Relaxed point defects in Tb2Ge2O7 (Fd-3m)

Each is one defect in a periodic cell, named by the atoms that it adds and removes. Nearby atoms may have rearranged, and its site needn't be the most stable one. Unless it was free, the lattice is the bulk crystal's, which may come from another functional.

F in place of one O atom (FGe16O55Tb16, charge -1), loosely relaxed in r2SCAN:
88
Lattice="0 9.9447 0 -9.9447 0 0 0 0 9.9447" pbc="T T T"
Ge -7.571 2.455 0.036
Tb -9.918 4.995 0.001
Ge -4.973 4.974 0.023
Tb -7.447 7.488 0.009
Ge -2.482 7.454 0.006
O -1.228 8.706 0.777
O -6.144 3.787 0.859
O -3.669 1.259 1.231
O -0.705 1.278 1.213
O -8.688 6.286 1.246
O -5.712 6.258 1.246
O -3.72 8.229 1.247
O -8.638 9.259 1.215
O -3.698 4.25 1.25
O -1.717 6.23 1.259
F -6.226 1.052 1.436
O -8.867 3.558 1.376
O -1.345 3.691 1.769
O -6.263 8.638 1.779
Tb -7.453 4.968 2.449
Tb -2.469 0.012 2.479
Ge -0.005 2.538 2.492
Tb -4.86 2.584 2.476
Ge -2.483 4.987 2.501
Tb -0.013 7.441 2.494
Ge -4.97 7.459 2.5
Ge -7.459 9.852 2.584
O -8.637 1.277 3.177
O -3.721 6.225 3.263
O -1.227 1.714 3.73
O -6.197 3.732 3.723
O -1.229 5.738 3.73
O -4.202 8.71 3.724
O -1.251 8.696 3.738
O -6.261 0.711 3.797
O -9.208 3.683 3.831
O -3.248 3.749 3.76
O -6.203 6.696 3.765
O -8.267 8.672 3.764
O -3.72 1.242 4.206
O -8.702 6.206 4.228
Tb -7.446 2.48 4.948
Ge -2.483 2.484 4.98
Ge -9.943 4.965 4.993
Tb -4.993 4.968 5.003
Ge -7.46 7.432 5.003
Tb -2.494 7.451 4.984
Ge -4.97 9.934 4.977
Tb -0.014 9.94 4.995
O -1.273 3.743 5.738
O -6.202 8.669 5.739
O -8.688 1.245 6.153
O -5.712 1.242 6.178
O -1.716 1.232 6.206
O -3.732 3.236 6.222
O -8.703 4.219 6.224
O -6.7 6.198 6.236
O -3.728 6.21 6.224
O -0.767 6.214 6.221
O -8.701 8.207 6.231
O -3.721 9.17 6.211
O -6.22 3.719 6.711
O -1.229 8.704 6.697
Tb -9.919 2.49 7.441
Ge -2.482 9.934 7.448
Tb -7.452 0.039 7.469
Ge -4.973 2.464 7.461
Ge -7.472 4.955 7.479
Tb -2.498 4.958 7.474
Ge -9.943 7.441 7.471
Tb -4.992 7.43 7.464
O -3.697 1.239 8.185
O -8.702 6.211 8.216
O -6.145 1.63 8.648
O -1.345 0.721 8.745
O -4.21 3.721 8.712
O -1.22 3.741 8.694
O -8.271 3.752 8.683
O -6.22 5.725 8.715
O -1.273 6.695 8.691
O -6.195 8.709 8.703
O -3.248 8.673 8.685
O -9.209 8.604 8.753
O -8.868 1.113 8.877
O -3.731 6.213 9.197
Tb -4.859 0.015 9.848
Tb -2.444 2.495 9.939
Ge -0.006 9.943 9.899

F in place of one O atom (FGe32O111Tb32, charge +1), loosely relaxed in r2SCAN:
176
Lattice="-9.9447 0 9.9447 0 9.9447 9.9447 -9.9447 9.9447 0" pbc="T T T"
O -0.753 1.244 1.243
O -3.724 4.215 1.243
O -5.734 6.231 1.242
O -8.675 9.203 1.256
Ge -2.481 4.97 2.487
Ge -4.968 7.457 2.492
Ge -7.488 9.842 2.59
O -3.726 6.216 3.247
O -8.674 11.176 3.229
O -6.212 3.733 3.732
O -3.24 3.727 3.726
O -6.22 6.708 3.727
O -11.188 8.702 3.73
O -11.173 11.665 3.73
O -8.254 8.663 3.768
O -3.725 1.244 4.215
O -8.698 6.204 4.219
Ge -4.971 0.001 4.974
Ge -2.481 2.488 4.969
Ge -9.943 4.973 4.973
Tb -4.956 4.968 4.968
Ge -7.46 7.436 4.996
Tb -2.478 7.455 4.977
Tb -9.975 9.944 4.999
Ge -4.968 9.94 4.974
O -6.22 8.704 5.724
O -11.182 13.672 5.73
O -5.734 1.243 6.23
O -3.726 3.247 6.215
O -8.697 4.219 6.204
O -10.709 6.216 6.215
O -6.681 6.216 6.216
O -3.726 6.216 6.216
O -0.753 6.216 6.215
O -8.697 8.213 6.228
O -13.673 9.185 6.219
O -3.726 9.185 6.216
O -11.668 11.19 6.215
O -8.7 11.185 6.209
O -5.733 11.189 6.201
O -8.696 14.155 6.21
O -6.22 3.728 6.708
O -11.187 8.703 6.699
Ge -7.46 4.996 7.436
Ge -4.968 2.492 7.457
Tb -2.478 4.977 7.454
Ge -9.943 7.459 7.458
Tb -4.956 7.464 7.463
Tb -17.403 9.944 7.46
Ge -12.425 9.949 7.45
Tb -7.459 9.945 7.461
Ge -2.481 9.944 7.462
Tb -9.933 12.433 7.46
Ge -7.458 14.916 7.46
O -8.697 6.228 8.213
O -13.677 11.183 8.219
O -3.724 11.189 8.216
O -8.696 16.166 8.221
O -11.188 3.731 8.701
O -8.254 3.769 8.662
O -6.22 5.724 8.704
O -11.187 6.699 8.703
O -16.154 8.708 8.707
O -13.188 8.705 8.705
O -9.189 8.705 8.705
O -6.213 8.7 8.699
O -3.24 8.705 8.704
O -11.192 10.707 8.702
O -16.16 11.68 8.735
O -6.214 11.67 8.697
O -14.151 13.674 8.702
O -11.186 13.674 8.703
O -8.218 13.676 8.7
O -11.183 16.646 8.703
O -8.675 1.257 9.202
O -13.673 6.22 9.184
O -3.726 6.217 9.184
O -8.702 11.191 9.185
Ge -7.488 2.59 9.841
Ge -14.916 4.975 9.945
Tb -9.975 5 9.944
Ge -4.968 4.975 9.939
Tb -17.403 7.46 9.943
Ge -12.425 7.451 9.948
Tb -7.459 7.461 9.945
Ge -2.481 7.462 9.944
Tb -14.819 9.894 9.894
Ge -9.944 9.946 9.945
Tb -4.974 9.947 9.947
Tb -12.425 12.431 9.946
Ge -7.456 12.431 9.945
Tb -2.489 12.433 9.943
Tb -9.933 14.916 9.944
Ge -19.883 9.951 9.951
O -11.192 8.702 10.707
O -16.159 13.641 10.696
O -6.214 13.679 10.706
O -11.173 18.646 10.711
O -8.674 3.229 11.175
O -11.668 6.216 11.19
O -8.7 6.209 11.185
O -5.733 6.201 11.189
O -13.677 8.219 11.183
O -3.724 8.217 11.188
O -8.702 9.185 11.19
F -16.637 11.189 11.189
O -13.697 11.188 11.188
O -10.709 11.189 11.188
O -6.695 11.189 11.188
O -3.727 11.188 11.188
O -8.702 13.191 11.186
O -13.677 14.158 11.194
O -11.669 16.162 11.187
O -8.7 16.167 11.191
O -11.174 3.731 11.665
O -16.16 8.736 11.679
O -6.214 8.697 11.669
O -11.193 13.674 11.669
Tb -7.459 4.972 12.433
Tb -9.933 7.461 12.432
Tb -12.425 9.947 12.43
Ge -7.456 9.945 12.431
Tb -2.489 9.943 12.433
Ge -19.883 12.426 12.425
Ge -9.944 12.431 12.431
Tb -4.974 12.43 12.429
Ge -12.425 14.926 12.427
Tb -7.459 14.915 12.431
Ge -14.916 17.402 12.431
Tb -9.974 17.377 12.432
Tb -14.819 12.483 12.482
O -8.702 11.187 13.191
O -13.672 16.158 13.192
O -16.159 10.697 13.641
O -11.182 5.73 13.672
O -14.151 8.702 13.674
O -11.186 8.704 13.673
O -8.218 8.7 13.675
O -6.214 10.707 13.679
O -11.193 11.67 13.674
O -19.119 13.664 13.664
O -16.154 13.67 13.669
O -13.187 13.671 13.671
O -9.189 13.672 13.672
O -11.187 15.678 13.673
O -16.159 16.642 13.674
O -14.157 18.646 13.675
O -8.697 6.211 14.155
O -13.678 11.194 14.158
Ge -7.458 7.46 14.916
Tb -9.933 9.944 14.916
Tb -17.403 12.433 14.917
Ge -12.425 12.428 14.926
Tb -7.459 12.432 14.915
Ge -19.886 14.915 14.915
Tb -14.936 14.929 14.929
Tb -12.436 17.406 14.915
O -11.187 13.673 15.677
O -16.159 18.647 15.679
O -8.697 8.222 16.165
O -11.669 11.187 16.161
O -8.7 11.191 16.167
O -13.673 13.192 16.157
O -16.642 16.161 16.161
O -13.675 16.16 16.16
O -11.183 8.704 16.646
O -16.159 13.674 16.641
Ge -14.916 12.431 17.402
Tb -9.975 12.433 17.376
Tb -12.436 14.916 17.406
Ge -19.886 17.406 17.406
Tb -14.937 17.392 17.392
O -11.173 10.711 18.645
O -14.157 13.676 18.646
O -16.159 15.68 18.646
O -19.119 18.658 18.657

F in place of one O atom (FGe16O55Tb16, charge +1), loosely relaxed in HSE06:
88
Lattice="0 9.9447 0 -9.9447 0 0 0 0 9.9447" pbc="T T T"
Ge -9.942 0.006 0.005
Ge -2.479 7.453 -0.001
O -6.22 3.697 0.75
O -1.239 8.701 0.766
F -6.704 1.244 1.242
O -3.755 1.244 1.242
O -0.764 1.242 1.242
O -8.68 3.233 1.225
O -3.733 4.214 1.246
O -8.704 6.216 1.242
O -5.738 6.215 1.241
O -1.725 6.215 1.242
O -3.733 8.217 1.236
O -8.68 9.199 1.257
O -1.239 3.729 1.716
O -6.221 8.734 1.732
Ge -9.942 2.479 2.478
Tb -4.872 2.542 2.542
Tb -7.466 4.97 2.484
Ge -2.48 4.977 2.483
Tb -0.023 7.431 2.487
Ge -4.972 7.456 2.49
Tb -2.485 9.942 2.486
Ge -7.496 9.838 2.591
O -8.68 1.227 3.231
O -3.73 6.212 3.245
O -6.22 0.751 3.695
O -1.239 1.718 3.727
O -9.182 3.716 3.714
O -6.213 3.726 3.724
O -3.242 3.724 3.722
O -1.242 5.732 3.724
O -6.224 6.701 3.725
O -4.21 8.702 3.727
O -1.248 8.698 3.727
O -8.261 8.66 3.769
O -3.733 1.248 4.212
O -8.697 6.198 4.215
Tb -7.465 2.486 4.97
Ge -2.48 2.484 4.975
Tb -4.978 4.979 4.977
Ge 0 4.969 4.968
Ge -7.462 7.437 4.991
Tb -2.49 7.455 4.975
Ge -4.972 9.939 4.973
Tb -0.024 9.942 4.996
O -1.242 3.726 5.729
O -6.223 8.703 5.726
O -8.704 1.244 6.215
O -5.739 1.242 6.214
O -1.725 1.243 6.214
O -3.73 3.248 6.21
O -8.696 4.217 6.196
O -6.682 6.215 6.214
O -3.732 6.216 6.214
O -0.762 6.215 6.214
O -8.696 8.215 6.231
O -3.73 9.183 6.217
O -6.223 3.727 6.7
O -1.242 8.704 6.696
Tb -0.024 2.49 7.431
Ge -7.462 4.993 7.436
Tb -4.977 7.451 7.449
Ge -2.48 0.001 7.451
Ge -4.972 2.491 7.454
Tb -2.489 4.976 7.452
Ge 0 7.461 7.459
Tb -7.465 9.943 7.458
O -3.733 1.237 8.215
O -8.696 6.233 8.212
O -1.238 0.767 8.699
O -6.22 1.733 8.732
O -4.21 3.729 8.699
O -1.248 3.73 8.697
O -8.261 3.771 8.658
O -6.222 5.728 8.701
O -1.243 6.698 8.702
O -9.182 8.715 8.712
O -6.211 8.701 8.7
O -3.242 8.705 8.703
O -8.68 1.259 9.197
O -3.73 6.219 9.182
Ge -7.495 2.593 9.835
Tb -2.485 2.488 9.941
Ge -4.972 4.974 9.937
Tb -0.023 4.999 9.939
Tb -7.465 7.46 9.942
Tb -4.872 9.888 9.885

F in place of one O atom (FGe16O55Tb16, charge -1), loosely relaxed in HSE06:
88
Lattice="0 9.9447 0 -9.9447 0 0 0 0 9.9447" pbc="T T T"
Ge -7.561 2.457 0.033
Tb -9.917 5.001 0.002
Ge -4.973 4.976 0.027
Tb -7.444 7.495 0.017
Ge -2.486 7.456 0.008
O -1.227 8.708 0.782
O -6.137 3.802 0.873
O -3.663 1.268 1.224
O -0.701 1.287 1.203
O -8.686 6.288 1.249
O -5.713 6.263 1.247
O -3.721 8.238 1.249
O -8.633 9.261 1.209
O -3.696 4.249 1.253
O -1.711 6.234 1.262
F -6.215 1.049 1.442
O -8.87 3.578 1.386
O -1.353 3.688 1.767
O -6.277 8.629 1.788
Tb -2.473 0.012 2.477
Ge -0.007 2.545 2.491
Tb -4.852 2.597 2.467
Tb -7.446 4.972 2.45
Ge -2.481 4.988 2.501
Tb -0.018 7.435 2.501
Ge -4.975 7.46 2.502
Ge -7.465 9.845 2.589
O -8.631 1.282 3.17
O -3.72 6.227 3.267
O -1.227 1.708 3.726
O -6.192 3.73 3.719
O -1.23 5.742 3.733
O -4.199 8.708 3.726
O -1.257 8.696 3.738
O -6.277 0.702 3.805
O -9.205 3.676 3.838
O -3.256 3.75 3.76
O -6.2 6.689 3.774
O -8.276 8.669 3.767
O -3.72 1.243 4.198
O -8.704 6.204 4.23
Tb -7.445 2.474 4.937
Ge -2.485 2.483 4.98
Ge -9.942 4.962 4.995
Tb -4.997 4.969 5.006
Ge -7.461 7.429 5.008
Tb -2.496 7.451 4.985
Ge -4.974 9.934 4.974
Tb -0.019 9.933 4.999
O -1.278 3.744 5.741
O -6.199 8.661 5.744
O -8.685 1.243 6.143
O -5.712 1.245 6.17
O -1.711 1.23 6.203
O -3.733 3.24 6.223
O -8.704 4.211 6.227
O -6.697 6.194 6.242
O -3.732 6.21 6.227
O -0.771 6.213 6.222
O -8.703 8.207 6.233
O -3.72 9.17 6.208
O -6.221 3.718 6.703
O -1.229 8.702 6.693
Tb -9.916 2.487 7.434
Ge -2.48 9.934 7.448
Tb -7.447 0.04 7.462
Ge -4.973 2.463 7.458
Ge -7.475 4.953 7.48
Tb -2.498 4.959 7.476
Ge -9.942 7.438 7.475
Tb -4.998 7.43 7.467
O -3.695 1.239 8.187
O -8.703 6.207 8.225
O -6.136 1.617 8.632
O -1.352 0.722 8.748
O -4.205 3.721 8.713
O -1.212 3.742 8.691
O -8.277 3.752 8.681
O -6.221 5.728 8.715
O -1.278 6.693 8.691
O -6.193 8.715 8.705
O -3.256 8.674 8.685
O -9.204 8.596 8.76
O -8.87 1.101 8.856
O -3.734 6.212 9.197
Tb -4.852 0.023 9.839
Tb -2.434 2.497 9.938
Ge -0.007 9.942 9.891

F in place of one O atom (FGe16O55Tb16, atomic moments summing to 0.9 μB), loosely relaxed in HSE06:
88
Lattice="0 9.9447 0 -9.9447 0 0 0 0 9.9447" pbc="T T T"
Tb -2.481 2.482 0.001
Tb -7.467 7.469 0.018
Ge -0.007 9.924 0.001
O -6.24 3.76 0.725
O -1.291 8.71 0.747
F -6.442 1.366 1.114
O -3.716 1.237 1.246
O -3.725 4.204 1.241
O -8.703 6.189 1.239
O -5.728 6.19 1.241
O -1.721 6.206 1.235
O -3.716 8.207 1.234
O -8.784 9.056 1.204
O -0.75 1.23 1.254
O -8.655 3.202 1.251
O -1.232 3.728 1.711
O -6.183 8.667 1.681
Tb -4.878 2.505 2.548
Ge -0.008 2.482 2.505
Tb -7.458 4.961 2.477
Ge -2.484 4.974 2.482
Tb -0.014 7.435 2.475
Ge -4.971 7.45 2.475
Tb -2.474 9.94 2.487
Ge -7.517 9.856 2.573
O -3.731 6.213 3.243
O -8.785 1.279 3.372
O -1.292 1.735 3.718
O -6.209 3.721 3.722
O -3.254 3.737 3.73
O -9.193 3.763 3.705
O -1.259 5.733 3.731
O -6.225 6.696 3.725
O -4.209 8.704 3.724
O -1.239 8.695 3.731
O -6.182 0.804 3.76
O -8.275 8.652 3.775
O -3.716 1.25 4.222
O -8.703 6.204 4.212
Ge -4.971 0.008 4.977
Tb -0.015 0.007 4.992
Tb -7.468 2.467 4.958
Ge -2.485 2.491 4.978
Tb -4.988 4.985 4.972
Ge -0.002 4.978 4.966
Ge -7.469 7.442 4.986
Tb -2.496 7.46 4.968
O -1.24 3.726 5.737
O -6.225 8.703 5.731
O -8.703 1.245 6.237
O -5.728 1.243 6.237
O -1.722 1.249 6.223
O -3.728 3.256 6.214
O -8.704 4.218 6.203
O -6.689 6.22 6.209
O -3.736 6.219 6.211
O -0.771 6.216 6.213
O -8.703 8.217 6.224
O -3.731 9.186 6.215
O -6.217 3.746 6.688
O -1.26 8.697 6.693
Tb -0.019 2.492 7.436
Ge -7.463 4.994 7.435
Tb -4.989 7.456 7.444
Tb -7.459 0.007 7.467
Ge -2.484 0.002 7.455
Ge -4.974 2.496 7.452
Tb -2.494 4.978 7.45
Ge -0.002 7.463 7.451
O -3.726 1.242 8.225
O -8.703 6.226 8.212
O -1.232 0.772 8.7
O -6.241 1.758 8.667
O -4.204 3.73 8.698
O -1.252 3.731 8.696
O -8.265 3.764 8.665
O -6.216 5.739 8.682
O -1.24 6.69 8.701
O -9.193 8.723 8.666
O -6.21 8.705 8.706
O -3.254 8.697 8.689
O -8.656 1.233 9.228
O -3.728 6.215 9.172
Ge -7.467 2.587 9.841
Ge -4.973 4.977 9.932
Tb -0.02 4.992 9.935
Ge -2.485 7.451 9.937
Tb -4.878 9.879 9.922
